Relaxed surfaces of ZnTiNb2O8 (P2)

Miller indices refer to the conventional cell with roughly a = 4.7 Å, b = 5.7 Å, c = 5.0 Å, beta = 90.5°. A slab's termination, or an adsorbate's site, needn't be the most stable one. Unless it was free, the lattice is the bulk crystal's, which may come from another functional.

A (100) slab (12 Nb, 48 O, 6 Ti and 6 Zn atoms), relaxed in r2SCAN+rVV10 with the first 28 atoms held:
72
Lattice="4.9766 0 0 0 11.305 0 0 0 28.7668" pbc="T T F"
Ti 2.506 3.56 12.052
Zn 0.017 5.564 12.052
Ti 2.506 9.212 12.052
Zn 0.017 11.217 12.052
O 4.102 3.835 13.142
O 1.722 5.132 13.127
O 4.102 9.487 13.142
O 1.722 10.785 13.127
O 1.653 2.384 13.262
O 1.653 8.036 13.262
O 4.109 1.114 13.4
O 4.109 6.766 13.4
Nb 2.514 0.609 14.383
Nb 0.026 2.723 14.383
Nb 2.514 6.262 14.383
Nb 0.026 8.376 14.383
O 0.92 1.114 15.367
O 0.92 6.766 15.367
O 3.375 2.384 15.504
O 3.375 8.036 15.504
O 0.927 3.835 15.624
O 3.307 5.132 15.639
O 0.927 9.487 15.624
O 3.307 10.785 15.639
Ti 2.523 3.56 16.715
Zn 0.035 5.564 16.715
Ti 2.523 9.212 16.715
Zn 0.035 11.217 16.715
Zn 4.975 11.053 8.343
O 1.484 8.048 8.428
O 1.523 2.19 8.522
O 0.945 4.663 8.497
O 4.171 9.358 8.506
O 1.877 10.887 8.473
O 4.08 1.345 8.601
O 3.508 3.927 8.629
O 3.718 6.615 8.695
Ti 2.475 9.342 9.236
Nb 0.082 3.015 9.355
Nb 2.474 5.298 9.353
Nb 4.974 7.722 9.588
Nb 2.486 1.052 9.823
O 0.979 6.476 10.561
O 0.847 1.105 10.731
O 1.098 9.276 10.723
O 3.44 2.431 10.836
O 3.461 8.239 10.779
O 3.222 10.805 10.791
O 1.035 3.807 10.88
O 3.336 5.067 11.04
O 1.693 10.719 17.727
O 1.589 8.083 17.931
O 3.994 9.46 17.887
O 1.568 2.586 17.988
O 3.931 3.623 18.044
O 1.807 5.152 17.975
O 4.181 6.757 18.035
O 4.05 0.823 18.206
Nb 2.543 6.705 18.943
Nb 0.055 2.07 19.179
Nb 4.947 8.667 19.412
Nb 2.555 10.95 19.414
Ti 2.554 3.69 19.531
O 1.31 0.963 20.072
O 1.521 9.579 20.138
O 0.949 6.997 20.166
O 3.506 7.843 20.244
O 3.545 2.396 20.339
O 0.858 3.706 20.261
O 3.152 5.235 20.294
O 4.084 10.315 20.27
Zn 0.054 5.401 20.424

A (100) slab (20 Nb, 80 O, 10 Ti and 10 Zn atoms), relaxed in r2SCAN+rVV10 with the first 44 atoms held:
120
Lattice="4.9766 0 0 0 11.305 0 0 0 38.0913" pbc="T T F"
O 0.92 1.114 15.367
O 0.92 6.766 15.367
O 3.375 2.384 15.504
O 3.375 8.036 15.504
O 0.927 3.835 15.624
O 3.307 5.132 15.639
O 0.927 9.487 15.624
O 3.307 10.785 15.639
Ti 2.523 3.56 16.715
Zn 0.035 5.564 16.715
Ti 2.523 9.212 16.715
Zn 0.035 11.217 16.715
O 4.12 3.835 17.805
O 1.739 5.132 17.79
O 4.12 9.487 17.805
O 1.739 10.785 17.79
O 1.671 2.384 17.925
O 1.671 8.036 17.925
O 4.126 1.114 18.062
O 4.126 6.766 18.062
Nb 2.532 0.609 19.046
Nb 0.044 2.723 19.046
Nb 2.532 6.262 19.046
Nb 0.044 8.376 19.046
O 0.937 1.114 20.029
O 0.937 6.766 20.029
O 3.393 2.384 20.167
O 3.393 8.036 20.167
O 0.944 3.835 20.287
O 3.325 5.132 20.302
O 0.944 9.487 20.287
O 3.325 10.785 20.302
Ti 2.541 3.56 21.377
Zn 0.052 5.564 21.377
Ti 2.541 9.212 21.377
Zn 0.052 11.217 21.377
O 4.137 3.835 22.467
O 1.757 5.132 22.452
O 4.137 9.487 22.467
O 1.757 10.785 22.452
O 1.688 2.384 22.587
O 1.688 8.036 22.587
O 4.144 1.114 22.725
O 4.144 6.766 22.725
Zn 4.946 11.064 8.342
O 1.508 2.227 8.509
O 0.924 4.69 8.527
O 1.454 8.068 8.466
O 4.144 9.367 8.504
O 1.849 10.915 8.482
O 4.071 1.374 8.6
O 3.488 3.948 8.691
O 3.687 6.626 8.754
Ti 2.458 9.367 9.248
Nb 0.08 3.031 9.383
Nb 2.441 5.309 9.41
Nb 4.945 7.741 9.632
Nb 2.473 1.092 9.808
O 0.96 6.502 10.608
O 0.83 1.167 10.718
O 1.066 9.317 10.742
O 3.429 8.29 10.793
O 3.209 10.845 10.759
O 3.441 2.446 10.863
O 1.081 3.837 10.89
O 3.351 5.087 11.098
Zn 4.908 11.249 11.974
Ti 2.555 3.603 12.089
Zn 0.041 5.543 12.118
Ti 2.437 9.252 12.079
O 4.141 9.553 13.102
O 1.716 10.812 13.058
O 4.148 3.855 13.189
O 1.718 5.128 13.168
O 1.669 2.371 13.294
O 1.636 8.04 13.253
O 4.094 1.113 13.391
O 4.103 6.808 13.396
Nb 2.513 0.617 14.374
Nb 0.054 2.713 14.388
Nb 2.51 6.272 14.407
Nb 4.972 8.407 14.361
Nb 2.554 0.62 23.684
Nb 0.091 2.755 23.731
Nb 2.551 6.269 23.717
Nb 0.033 8.366 23.703
O 0.961 1.155 24.695
O 0.969 6.766 24.7
O 3.427 2.387 24.838
O 3.394 8.024 24.797
O 0.916 9.508 24.902
O 3.346 10.78 24.923
O 0.923 3.901 24.989
O 3.348 5.159 25.033
Ti 2.627 3.6 26.012
Ti 2.509 9.256 26.002
Zn 0.046 11.195 25.973
Zn 0.156 5.596 26.118
O 1.712 10.74 26.994
O 1.623 8.099 27.228
O 3.983 9.489 27.201
O 1.635 2.638 27.299
O 3.998 3.665 27.349
O 1.855 5.193 27.332
O 4.234 6.82 27.373
O 4.103 0.849 27.483
Nb 2.591 6.745 28.284
Nb 0.119 2.089 28.459
Nb 0.007 8.684 28.708
Nb 2.622 10.961 28.682
Ti 2.605 3.715 28.843
O 1.376 0.974 29.337
O 1.576 9.6 29.401
O 0.993 7.026 29.491
O 3.61 2.415 29.625
O 0.919 3.714 29.587
O 3.215 5.263 29.61
O 3.555 7.879 29.583
O 4.14 10.343 29.564
Zn 0.118 5.411 29.749
